Relaxed structures: amorphous SiO2/HfO2 with an oxide layer of 75% Ta and 25% Te

Each slab has the added oxide between SiO2 below and HfO2 above. Learned potentials melted, quenched and relaxed it. DFT then relaxed only its middle, for up to 12 steps.

A slab (Hf24O115Si24Ta6Te2), relaxed in r2SCAN:
171
Lattice="10.5 0 0 0 10.5 0 0 0 30" pbc="T T F"
O 3.919 6.022 5.447
O 6.755 5.609 5.457
O 9.316 6.219 5.465
O 10.026 8.776 5.463
O 8.464 3.611 5.631
O 1.366 6.71 5.63
O 8.96 0.891 5.846
Si 8.218 5.173 6.03
Si 10.4 7.28 6.031
O 2.693 2.35 6.144
Si 5.292 5.45 6.131
O 5.055 3.831 6.198
O 0.951 0.298 6.311
Si 9.948 10.167 6.314
Si 2.692 6.386 6.481
Si 8.991 2.382 6.551
O 4.995 1.237 6.838
Si 4.161 2.634 6.816
O 0.071 2.704 6.823
Si 1.38 1.749 6.91
O 3.12 7.67 7.375
O 5.299 9.043 7.45
O 5.401 6.365 7.498
O 2.547 5.173 7.575
O 8.339 5.241 7.649
O 10.437 7.407 7.662
O 9.418 9.768 7.812
O 8.08 2.36 7.904
Si 5.199 0.071 7.965
Si 4.609 7.704 8.033
O 3.86 3.095 8.338
O 1.715 1.569 8.473
O 6.625 0.3 8.672
Si 9.597 8.398 8.662
O 3.906 0.121 8.943
Si 3.162 4.442 8.902
O 8.208 7.57 8.931
Si 8.342 5.941 9.09
Si 7.722 1.401 9.198
Si 2.52 0.711 9.563
O 4.728 7.88 9.638
O 3.924 5.562 9.814
O 7.11 5.319 9.936
O 9.111 0.831 9.952
O 9.678 5.661 10.027
O 2.215 3.851 10.087
O 9.947 8.787 10.127
O 1.308 10.267 10.057
O 6.928 2.282 10.277
Si 10.25 10.307 10.537
Si 4.379 6.798 10.798
O 2.805 1.482 10.953
Si 3.013 3.053 11.268
O 4.615 3.196 11.261
Si 6.1 2.621 11.629
Si 6.919 5.403 11.559
Si 9.78 5.903 11.653
O 5.595 6.307 11.747
O 3.373 7.545 11.836
O 0.048 7.282 11.984
O 6.809 3.943 12.249
O 8.255 6.056 12.185
O 10.226 10.134 12.152
O 0.074 4.715 12.42
O 6.124 1.357 12.614
O 2.362 3.443 12.681
Si 10.343 8.624 12.855
O 3.937 0.055 13.39
Si 1.4 4.588 13.382
O 2.09 6.047 13.396
Si 2.75 7.504 13.359
O 1.493 8.749 13.363
Te 2.126 0.358 13.592
O 9.158 8.482 13.854
Ta 5.775 0.358 14.274
O 6.574 9.182 14.442
O 3.559 7.987 14.62
O 7.767 0.748 14.824
O 1.163 4.093 14.869
O 5.421 1.94 15.287
O 1.955 0.475 15.378
Te 8.335 2.497 15.421
O 3.903 4.793 15.457
Ta 8.274 9.103 15.63
O 10.073 1.894 15.731
O 10.064 9.464 16.031
O 4.705 10.284 15.995
O 1.538 6.385 16.235
O 7.119 5.04 16.331
O 2.892 2.643 16.432
O 8.577 7.389 16.394
Ta 2.252 4.692 16.492
O 5.24 7.009 16.563
Hf 3.975 8.524 16.609
Ta 5.28 5.16 16.758
Ta 4.382 1.563 16.938
Hf 0.187 7.699 16.945
Hf 1.102 1.767 17.026
O 7.787 2.344 17.145
O 2.04 8.78 17.217
O 7.444 9.771 17.177
O 5.241 3.189 17.491
O 0.961 3.709 17.692
O 2.796 0.624 17.923
O 3.526 5.147 17.933
Hf 7.938 6.033 17.999
O 10 6.102 18.103
O 4.917 8.794 18.458
O 0.318 0.824 18.594
O 5.385 1 18.567
O 6.057 5.189 18.649
O 10.456 8.67 18.651
Hf 6.85 3.124 18.88
Ta 1.673 9.71 19.038
O 8.461 4.346 19.09
Hf 6.806 9.9 19.081
O 7.72 7.684 19.181
O 7.787 1.456 19.511
O 2.339 7.999 19.595
Hf 0.139 4.734 19.661
O 3.135 2.794 19.793
Hf 3.881 4.7 20.033
O 2.021 5.159 20.022
Hf 9.578 1.089 20.271
Hf 4.202 1.313 20.284
Hf 9.385 8.149 20.275
Hf 4.142 8.282 20.288
O 8.3 9.843 20.426
O 2.928 10.242 20.388
O 10.481 2.893 20.618
O 5.584 2.995 20.583
O 10.323 6.424 20.747
O 4.849 6.466 20.661
O 0.32 9.888 20.713
O 5.496 9.91 20.734
O 4.173 1.191 22.38
O 9.424 1.196 22.377
O 4.177 4.692 22.38
O 9.427 4.697 22.379
O 4.179 8.197 22.383
O 9.431 8.19 22.38
O 1.448 1.191 22.573
O 6.698 1.192 22.576
O 1.452 4.692 22.575
O 6.702 4.693 22.574
O 1.457 8.191 22.574
O 6.704 8.19 22.576
Hf 0.334 2.942 22.86
Hf 5.584 2.943 22.863
Hf 0.336 6.443 22.864
Hf 5.588 6.441 22.864
Hf 0.337 9.94 22.86
Hf 5.585 9.94 22.864
Hf 2.919 1.19 23.962
Hf 8.169 1.192 23.961
Hf 2.92 4.689 23.964
Hf 8.171 4.692 23.963
Hf 2.923 8.191 23.965
Hf 8.173 8.191 23.964
O 4.211 2.941 24.332
O 9.461 2.944 24.329
O 4.214 6.439 24.333
O 9.465 6.442 24.335
O 4.214 9.943 24.337
O 9.463 9.944 24.328
O 1.77 2.939 24.39
O 7.021 2.944 24.391
O 1.773 6.442 24.393
O 7.024 6.441 24.393
O 1.772 9.94 24.389
O 7.023 9.94 24.39

A slab (Hf24O115Si24Ta6Te2), relaxed in r2SCAN:
171
Lattice="10.5 0 0 0 10.5 0 0 0 30" pbc="T T F"
O 10.09 9.16 5.231
O 9.346 1.275 5.315
O 10.116 6.56 5.3
O 9.196 4.045 5.447
O 2.081 8.043 5.54
Si 0.441 7.893 5.812
O 7.469 5.895 5.981
Si 9.2 10.285 6.007
Si 9.087 5.543 6.092
O 4.703 9.292 6.131
O 7.614 9.796 6.103
Si 9.341 2.633 6.236
O 5.853 1.203 6.297
O 4.55 5.86 6.287
Si 3.198 8.731 6.612
Si 6.062 10.117 6.642
O 5.995 3.833 6.758
Si 6.083 5.442 6.754
O 0.166 2.857 7.138
Si 6.465 2.39 7.24
O 8.076 2.392 7.215
O 2.293 9.936 7.207
O 10.027 10.475 7.412
Si 3.392 6.002 7.489
O 0.282 7.858 7.454
O 1.754 5.787 7.555
O 9.614 5.577 7.668
O 3.493 7.612 7.765
Si 1.002 10.329 8.106
O 6.267 6.156 8.197
Si 0.398 6.431 8.264
O 6.15 9.936 8.259
O 3.85 4.76 8.458
O 1.461 1.271 8.688
Si 0.568 2.601 8.68
O 6.029 2.026 8.758
O 1.461 3.769 9.31
Si 6.122 0.549 9.449
O 0.749 9.431 9.41
O 9.685 2.326 9.485
Si 2.963 4.205 9.749
Si 6.854 6.298 9.747
O 0.391 6.596 9.822
O 8.287 7.109 9.931
O 7.576 0.597 10.226
O 4.778 0.179 10.29
O 3.733 2.952 10.425
O 7.004 4.81 10.427
Si 8.89 1.507 10.631
O 5.787 7.196 10.605
Si 9.685 7.061 10.806
O 2.75 5.327 10.901
Si 0.56 9.764 10.967
O 10.039 0.52 11.292
O 2.106 10.08 11.447
O 10.234 8.442 11.509
Si 3.743 10.331 11.532
O 8.358 2.701 11.608
Si 7.187 3.841 11.74
O 9.548 5.843 11.827
Si 4.251 2.714 11.957
O 5.836 3.006 12.009
Si 5.199 7.556 12.073
O 4.334 8.932 12.101
O 3.892 1.195 12.416
Si 3.056 5.334 12.517
O 4.343 6.314 12.623
O 3.477 3.784 12.898
O 7.567 4.771 13.034
O 6.394 7.761 13.192
Si 9.047 5.416 13.305
O 1.88 5.761 13.493
O 10.009 4.278 13.985
Te 0.408 2.351 14.232
O 9.402 6.63 14.293
O 1.692 1.034 14.887
Ta 6.08 7.868 15.075
Hf 0.723 5.643 15.159
O 4.438 7.14 15.347
O 4.608 1.715 15.37
O 9.53 1.836 15.427
O 1.413 3.473 15.419
O 1.084 7.791 15.395
O 5.674 9.572 15.507
Te 10.048 8.716 15.71
Ta 2.974 1.861 16.116
O 4.96 4.883 16.303
O 7.321 7.21 16.314
O 9.746 5.459 16.637
O 2.109 5.755 16.666
O 7.588 0.118 16.797
O 0.099 10.246 16.79
Hf 5.5 0.514 16.927
Ta 3.792 6.281 17.008
O 3.372 0.42 17.159
Ta 9.137 0.987 17.17
O 6.382 2.308 17.192
O 3.521 3.14 17.523
O 9.782 7.957 17.45
Ta 8.492 6.272 17.699
Ta 5.609 3.869 17.777
O 3.807 7.986 17.795
O 7.002 5.09 17.961
O 9.28 2.536 18.189
O 4.337 5.404 18.775
O 9.091 0.015 19.002
O 5.175 0.137 19.014
O 1.517 2.158 19.18
O 9.159 5.066 19.163
O 1.511 4.748 19.341
O 8.327 7.447 19.324
Hf 10.302 8.924 19.388
O 1.637 9.674 19.359
O 5.152 3.1 19.536
Hf 3.119 3.435 19.533
Hf 10.403 3.446 19.581
Hf 3.906 8.941 19.573
O 5.483 7.873 20.13
O 3.064 7.3 20.516
O 0.052 7.311 20.585
Hf 1.639 0.76 20.73
O 7.151 2.187 20.712
Hf 5.005 6.115 20.711
Hf 8.517 0.828 20.846
Hf 5.385 1.237 20.762
Hf 8.704 6.122 20.787
O 3.345 1.982 20.917
Hf 1.603 6.064 20.858
O 10.25 2.022 20.96
O 6.845 5.34 21.136
O 3.349 4.79 21.25
O 3.405 10.042 21.246
O 10.306 9.956 21.228
O 10.31 4.792 21.32
O 6.848 10.221 21.304
O 1.601 0.775 22.912
O 5.112 0.77 22.916
O 8.612 0.774 22.914
O 1.596 6.023 22.909
O 5.112 6.019 22.911
O 8.6 6.025 22.912
O 1.601 3.499 23.103
O 5.104 3.493 23.101
O 8.602 3.498 23.105
O 1.607 8.749 23.099
O 5.109 8.746 23.104
O 8.608 8.748 23.109
Hf 3.353 4.613 23.39
Hf 6.853 4.617 23.395
Hf 10.351 4.617 23.393
Hf 3.358 9.865 23.396
Hf 6.86 9.865 23.398
Hf 10.357 9.869 23.396
Hf 1.602 2.032 24.494
Hf 5.105 2.032 24.495
Hf 8.604 2.032 24.495
Hf 1.604 7.283 24.489
Hf 5.106 7.279 24.493
Hf 8.606 7.279 24.497
O 3.355 0.74 24.863
O 6.861 0.741 24.867
O 10.357 0.741 24.87
O 3.353 3.181 24.921
O 6.851 3.183 24.924
O 10.352 3.183 24.922
O 3.354 5.99 24.855
O 6.855 5.99 24.868
O 10.351 5.991 24.865
O 3.355 8.43 24.921
O 6.855 8.431 24.926
O 10.36 8.432 24.922

A slab (Hf24O115Si24Ta6Te2), relaxed in r2SCAN:
171
Lattice="10.5 0 0 0 10.5 0 0 0 30" pbc="T T F"
O 8.869 8.301 5.325
O 10.175 5.834 5.447
O 0.759 0.532 5.583
O 0.396 3.266 5.628
O 6.502 7.397 5.572
O 6.655 10.052 5.575
O 6.299 2.237 5.712
O 8.28 4 5.727
O 0.887 8.255 5.887
Si 10.03 7.358 6.013
Si 7.415 8.677 5.97
Si 9.808 4.388 6.121
O 5.803 4.938 6.124
Si 6.811 3.659 6.318
Si 0.844 1.93 6.433
Si 6.358 0.833 6.556
Si 0.954 9.727 6.568
Si 6.037 6.415 6.768
O 2.39 1.992 6.996
O 2.43 9.941 7.236
O 4.859 0.7 7.272
O 4.779 7.23 7.41
O 7.738 0.859 7.455
O 10.222 1.77 7.633
O 9.678 7.114 7.576
O 7.6 8.695 7.612
O 10.159 9.803 7.59
Si 3.263 0.778 7.707
O 9.866 4.404 7.736
O 6.827 3.411 7.915
O 7.197 6.24 7.926
Si 9.21 0.554 8.102
Si 8.287 7.394 8.345
O 2.878 5.903 8.477
O 4.265 3.652 8.734
Si 0.07 3.433 8.782
Si 3.914 7.117 8.753
O 1.62 3.681 8.896
Si 5.827 3.367 9.184
O 3.013 8.364 9.243
O 3.042 0.977 9.292
Si 2.991 4.497 9.258
O 8.993 0.422 9.666
O 5.901 1.885 9.805
O 8.598 7.461 9.895
O 4.846 6.653 9.995
O 9.918 2.967 10.109
O 6.379 4.418 10.251
O 0.664 7.94 10.507
Si 2.209 8.364 10.681
O 3.148 4.808 10.834
Si 2.797 0.857 10.917
Si 9.646 7.764 11.134
O 2.245 9.875 11.243
Si 8.656 0.2 11.289
O 1.607 1.936 11.339
Si 5.811 1.499 11.397
Si 4.085 6.083 11.354
O 7.067 0.461 11.587
O 4.262 1.004 11.61
Si 0.077 2.507 11.614
O 3.039 7.316 11.634
O 9.185 9.23 11.651
Si 6.384 4.383 11.892
O 9.574 1.317 12.031
O 9.787 6.441 12.034
O 5.988 2.848 12.271
O 5.216 5.451 12.315
O 10.402 3.872 12.431
O 7.867 4.668 12.367
Si 9.344 5.104 12.868
O 7.553 7.632 13.27
O 3.443 6.537 14.213
Te 2.142 7.94 14.25
O 9.397 5.265 14.431
O 3.227 9.489 14.462
O 10.471 8.878 14.732
Te 6.976 7.911 14.969
O 5.955 6.366 15.202
O 5.014 1.197 15.533
O 1.8 1.399 15.636
Ta 4.211 5.324 15.648
O 2.689 4.19 15.72
O 5.402 3.836 15.844
Ta 3.378 0.407 15.857
O 8.577 7.4 16.038
O 1.763 7.603 16.044
Ta 9.261 5.07 16.366
Ta 10.4 8.226 16.402
O 10.255 3.51 16.478
Hf 1.653 2.942 16.959
O 7.599 5.031 17.095
Ta 5.5 2.438 17.174
O 3.912 6.04 17.242
O 0.004 6.219 17.193
O 7.027 1.44 17.349
O 3.479 9.813 17.3
O 0.201 9.73 17.419
O 3.582 1.951 17.471
O 5.549 3.915 18.597
O 1.194 1.793 18.681
O 1.908 4.287 18.675
O 5.598 9.465 18.933
O 9.123 4.285 18.975
O 8.826 9.538 18.975
O 5.383 1.463 19.12
O 9.036 1.465 19.119
O 8.885 6.763 19.094
O 1.927 6.876 19.12
Hf 3.849 0.044 19.192
Hf 7.249 5.416 19.163
Hf 3.611 5.628 19.243
O 5.506 6.545 19.159
Ta 0.035 0.135 19.262
Hf 7.212 0.291 19.277
Hf 0.2 5.593 19.363
O 1.891 9.938 19.388
Hf 1.889 2.814 20.407
Hf 5.404 2.907 20.519
Hf 9.014 2.917 20.506
O 3.68 4.029 20.532
Hf 5.529 8.078 20.518
O 7.17 4.015 20.624
Hf 8.826 8.137 20.559
Hf 1.942 8.251 20.6
O 3.8 9.206 20.712
O 0.054 9.304 20.724
O 3.539 1.488 20.843
O 0.308 4.056 20.775
O 7.17 9.304 20.842
O 7.188 1.521 20.937
O 0.239 1.448 20.963
O 3.662 6.75 20.978
O 7.213 6.724 20.991
O 0.175 6.795 20.999
O 1.923 2.646 22.629
O 5.426 2.641 22.628
O 8.931 2.645 22.632
O 1.927 7.896 22.641
O 5.428 7.891 22.637
O 8.934 7.894 22.636
O 1.93 0.116 22.828
O 5.431 0.114 22.823
O 8.935 0.116 22.826
O 1.93 5.369 22.836
O 5.426 5.365 22.826
O 8.931 5.368 22.831
Hf 0.182 1.235 23.114
Hf 3.681 1.231 23.108
Hf 7.182 1.232 23.111
Hf 0.18 6.485 23.125
Hf 3.679 6.483 23.124
Hf 7.179 6.482 23.117
Hf 1.928 3.893 24.218
Hf 5.427 3.894 24.214
Hf 8.929 3.896 24.218
Hf 1.931 9.15 24.223
Hf 5.432 9.148 24.218
Hf 8.933 9.148 24.219
O 0.178 2.603 24.589
O 3.676 2.6 24.579
O 7.178 2.601 24.584
O 7.175 5.042 24.641
O 0.18 7.855 24.599
O 3.681 7.855 24.595
O 7.184 7.852 24.589
O 0.182 10.299 24.646
O 3.684 10.297 24.642
O 7.182 10.294 24.64
O 0.178 5.045 24.651
O 3.68 5.042 24.651

A slab (Hf24O115Si24Ta6Te2), relaxed in r2SCAN:
171
Lattice="10.5 0 0 0 10.5 0 0 0 30" pbc="T T F"
O 4.819 0.511 5.391
O 5.513 8.206 5.543
O 2.461 5.691 5.555
O 10.147 10.12 5.631
O 2.208 0.648 5.719
O 3.628 3.132 5.745
O 5.112 5.533 5.732
O 7.657 6.452 5.696
O 1.726 8.403 5.658
O 7.354 10.024 5.659
O 10.402 6.494 5.925
Si 5.764 9.775 5.986
Si 3.611 1.467 6.068
Si 6.106 6.777 6.135
Si 1.202 9.896 6.138
Si 3.704 4.766 6.157
Si 1.471 6.856 6.192
Si 8.765 9.824 6.476
Si 8.962 6.721 6.667
O 8.879 8.307 7.072
O 5.441 9.821 7.593
O 8.666 0.412 7.665
O 3.866 1.414 7.668
O 6.324 6.992 7.74
O 1.096 9.805 7.742
O 8.414 3.063 7.813
O 3.632 4.993 7.778
O 1.766 6.825 7.801
O 8.94 5.704 7.946
Si 5.03 0.634 8.485
O 6.371 1.542 8.535
Si 7.987 1.631 8.462
Si 3.048 6.274 8.623
Si 8.961 4.293 8.743
O 4.09 7.516 8.821
O 0.637 1.431 9.05
O 0.04 3.918 9.104
Si 5.635 7.139 9.215
Si 1.073 10.388 9.249
O 4.654 0.092 9.891
Si 0.756 2.764 9.926
O 8.405 1.551 10.026
O 5.59 5.74 10.087
O 2.482 5.847 10.1
O 10.477 9.477 10.061
O 8.279 4.173 10.219
O 6.294 8.178 10.292
O 2.315 10.406 10.278
O 2.235 3.118 10.374
Si 8.69 2.78 11.021
Si 3.707 0.107 11.235
O 10.32 2.669 11.279
O 1.769 8.03 11.305
Si 2.477 6.619 11.524
Si 0.474 8.977 11.511
Si 5.079 5.476 11.627
O 3.808 1.62 11.779
Si 3.04 3.001 11.778
O 4.119 4.194 11.775
Si 6.348 8.819 11.786
O 4.06 6.773 11.937
O 5.223 9.952 12.031
O 7.857 9.25 12.148
O 9.976 7.903 12.259
O 8.089 2.749 12.46
O 0.535 10.275 12.497
O 3.054 9.821 12.622
O 6.266 5.263 12.687
O 1.801 5.942 12.854
O 2.023 3.041 13.041
O 5.913 8.013 13.188
Te 0.231 3.601 13.637
Te 8.707 8.274 13.612
O 5.788 2.177 13.722
Ta 4.313 9.02 13.739
Hf 6.973 3.725 13.761
Si 0.154 0.236 13.987
O 10.406 1.831 14.188
O 9.238 9.945 14.3
Ta 1.587 6.459 14.732
O 2.981 7.874 14.691
O 8.826 3.955 14.795
O 10.471 7.202 14.751
O 4.872 10.25 14.929
O 1.262 4.441 15.105
O 1.139 10.298 15.162
Hf 5.516 1.683 15.551
O 6.436 3.543 15.734
O 3.837 2.509 16.098
O 7.385 6.014 16.278
O 7.524 9.006 16.269
O 7.351 1.154 16.491
O 2.427 6.132 16.47
Hf 8.104 4.189 16.729
O 5.017 7.774 16.739
Hf 2.662 3.847 16.872
Ta 1.216 0.091 17.073
O 1.442 1.875 17.115
Ta 3.102 7.958 17.14
O 3.032 9.897 17.128
Ta 6.853 7.479 17.222
O 1.108 8.323 17.177
Si 7.978 10.333 17.156
O 9.605 10.2 17.414
O 9.894 4.557 17.459
O 4.293 4.74 17.583
O 8.694 7.582 18.182
O 7.194 3.854 18.614
O 7.175 10.055 18.579
O 1.979 3.858 18.792
Ta 10.309 8.356 18.798
O 3.299 7.661 18.92
O 6.422 6.737 18.952
O 1.029 10.074 19.047
Hf 5.367 4.781 19.194
O 0.746 6.724 19.221
Hf 0.072 4.569 19.287
O 4.635 3.023 19.841
O 9.696 2.911 19.918
O 4.357 10.394 20.017
O 9.053 5.374 20.346
Hf 6.285 10.404 20.304
Hf 7.948 3.449 20.539
O 3.882 5.416 20.459
Hf 2.395 6.755 20.527
Hf 7.885 6.994 20.505
O 9.457 8.353 20.468
Hf 2.478 10.387 20.502
Hf 2.917 3.479 20.58
O 1.892 1.711 20.966
O 6.882 1.69 20.977
O 1.4 5.015 21.043
O 6.668 5.123 21.029
O 1.769 8.608 21.088
O 6.639 8.607 21.058
O 2.735 3.394 22.672
O 7.988 3.395 22.69
O 2.731 6.893 22.672
O 7.983 6.898 22.69
O 2.737 10.407 22.674
O 7.992 10.404 22.691
O 0.206 3.395 22.877
O 5.462 3.397 22.883
O 0.203 6.894 22.873
O 5.457 6.899 22.876
O 0.209 10.396 22.878
O 5.463 10.399 22.882
Hf 1.323 1.647 23.159
Hf 6.577 1.648 23.176
Hf 1.319 5.145 23.156
Hf 6.573 5.147 23.172
Hf 1.318 8.645 23.155
Hf 6.572 8.648 23.173
Hf 3.982 3.396 24.263
Hf 9.24 3.392 24.273
Hf 3.981 6.896 24.261
Hf 9.237 6.893 24.272
Hf 3.985 10.4 24.261
Hf 9.242 10.395 24.273
O 2.692 1.651 24.634
O 2.688 5.148 24.63
O 7.942 5.146 24.646
O 2.689 8.649 24.624
O 7.943 8.647 24.647
O 5.132 1.647 24.695
O 7.946 1.647 24.652
O 10.389 1.644 24.693
O 5.128 5.149 24.691
O 10.385 5.144 24.691
O 5.128 8.647 24.692
O 10.385 8.641 24.689

A slab (Hf24O115Si24Ta6Te2), relaxed in r2SCAN:
171
Lattice="10.5 0 0 0 10.5 0 0 0 30" pbc="T T F"
O 3.666 2.724 5.437
O 3.032 5.545 5.36
O 1.016 7.548 5.395
O 10.329 9.98 5.586
O 8.821 7.913 5.662
O 4.324 0.111 5.822
O 6.169 8.656 5.785
O 1.853 0.997 5.968
O 6.963 6.157 6.025
Si 2.386 6.914 6.042
O 3.54 8.05 6.023
O 9.912 2.078 6.082
Si 3.625 4.202 6.127
Si 10.304 8.427 6.064
Si 3.38 1.358 6.289
Si 7.364 7.682 6.329
Si 0.332 0.782 6.404
Si 4.714 9.126 6.367
O 7.902 3.769 6.514
O 5.187 4.408 6.494
O 10.488 4.592 6.806
Si 9.413 3.357 6.949
Si 6.7 4.818 6.871
O 2.556 3.998 7.35
O 1.871 6.428 7.526
O 10.494 8.426 7.694
Si 1.29 4.928 7.762
O 3.558 1.579 7.896
O 7.48 7.823 7.928
O 0.295 0.471 8.007
O 4.841 9.188 7.968
O 9.469 2.91 8.51
O 6.757 5.049 8.483
Si 10.331 9.633 8.783
O 4.723 3.605 9.11
Si 4.253 2.064 9.251
O 0.825 4.535 9.282
O 8.801 9.664 9.313
Si 7.683 8.467 9.391
Si 4.963 9.752 9.477
O 5.314 0.856 9.553
Si 5.897 4.564 9.747
Si 10.324 3.334 9.8
O 6.299 9.026 10.045
O 0.921 9.403 9.958
O 0.678 2.04 10.25
O 8.261 7.291 10.301
O 5.319 5.915 10.403
O 3.598 9.476 10.362
O 3.292 2.091 10.517
O 6.794 3.824 10.882
O 2.869 6.528 10.873
O 9.384 3.659 11.063
O 0.118 6.588 11.146
Si 2.092 9.53 11.063
Si 1.901 1.931 11.278
Si 4.293 6.178 11.612
Si 9.092 6.901 11.618
Si 1.568 6.803 11.814
O 1.944 0.429 11.89
Si 8.056 4.088 11.892
O 8.306 5.642 12.25
O 1.815 8.379 12.179
O 1.784 3.139 12.32
O 4.003 4.744 12.357
O 4.861 7.301 12.639
O 9.165 8.121 12.657
Si 2.572 4.348 13.05
O 1.686 5.725 13.027
Te 5.178 0.255 13.105
O 7.787 3.343 13.311
O 6.556 9.572 13.448
O 5.675 1.746 14.056
Ta 5.515 7.859 14.439
O 4.199 9.652 14.396
O 2.854 3.811 14.517
O 7.335 7.36 14.529
Te 8.916 8.499 14.55
Ta 6.959 3.09 15.069
O 10.037 7.13 15.12
O 4.654 6.444 15.189
O 5.496 3.98 15.569
Hf 3.623 4.799 15.96
O 2.033 6.041 15.955
O 8.125 4.249 16.141
O 9.781 1.006 16.242
O 2.337 0.642 16.337
O 7.058 1.642 16.265
O 5.548 8.665 16.288
O 8.023 9.191 16.546
Hf 3.856 9.858 16.546
O 0.372 9.015 16.611
Ta 0.845 7.154 16.779
O 2.79 8.367 16.965
Ta 8.215 0.41 17.242
Ta 0.747 0.295 17.265
Si 8.437 5.396 17.259
O 9.985 5.857 17.349
O 7.404 6.613 17.321
O 3.115 3.568 17.409
Hf 6.482 8.198 18.098
O 0.892 1.835 18.53
O 4.401 9.947 18.507
O 1.459 7.047 18.637
O 9.543 10.479 18.585
O 8.243 2.128 18.702
O 4.729 7.353 18.75
O 7.035 10.172 18.668
O 8.312 4.659 18.787
O 1.556 9.88 18.863
O 4.918 2.105 19.01
O 4.946 4.577 18.971
Hf 2.997 8.42 19.172
Hf 10.057 3.182 19.286
Ta 3.268 3.34 19.267
O 1.385 4.243 19.255
Hf 6.582 3.192 19.405
O 6.847 7.096 19.982
O 2.879 1.788 20.349
Hf 8.333 0.382 20.377
Hf 4.949 0.463 20.353
Hf 1.141 0.567 20.436
Hf 1.245 5.925 20.411
Hf 4.934 6.034 20.371
O 10.057 6.994 20.441
Hf 8.421 5.995 20.536
O 3.05 6.978 20.633
O 6.691 1.769 20.743
O 9.988 1.837 20.694
O 3.306 4.5 20.855
O 9.976 4.488 20.878
O 6.645 4.592 20.902
O 3.205 9.729 20.855
O 6.532 9.765 20.966
O 10.054 9.824 20.986
O 1.346 0.438 22.549
O 4.853 0.44 22.544
O 1.343 5.685 22.549
O 4.852 5.685 22.546
O 8.348 5.684 22.549
O 8.356 0.434 22.553
O 1.347 3.161 22.738
O 4.85 3.164 22.738
O 8.347 3.157 22.738
O 1.351 8.413 22.741
O 4.855 8.415 22.729
O 8.357 8.41 22.741
Hf 3.097 4.281 23.031
Hf 6.601 4.281 23.032
Hf 10.096 4.28 23.031
Hf 3.104 9.532 23.027
Hf 6.607 9.533 23.027
Hf 10.104 9.533 23.038
Hf 1.349 1.696 24.13
Hf 4.851 1.698 24.128
Hf 8.349 1.696 24.134
Hf 1.348 6.947 24.13
Hf 4.851 6.95 24.122
Hf 8.35 6.945 24.131
O 3.105 0.408 24.495
O 6.601 0.409 24.497
O 10.104 0.407 24.51
O 3.099 5.66 24.495
O 6.601 5.659 24.501
O 10.098 5.656 24.501
O 3.098 2.849 24.558
O 10.098 2.848 24.559
O 6.599 2.85 24.562
O 3.104 8.1 24.552
O 6.599 8.1 24.553
O 10.101 8.098 24.566
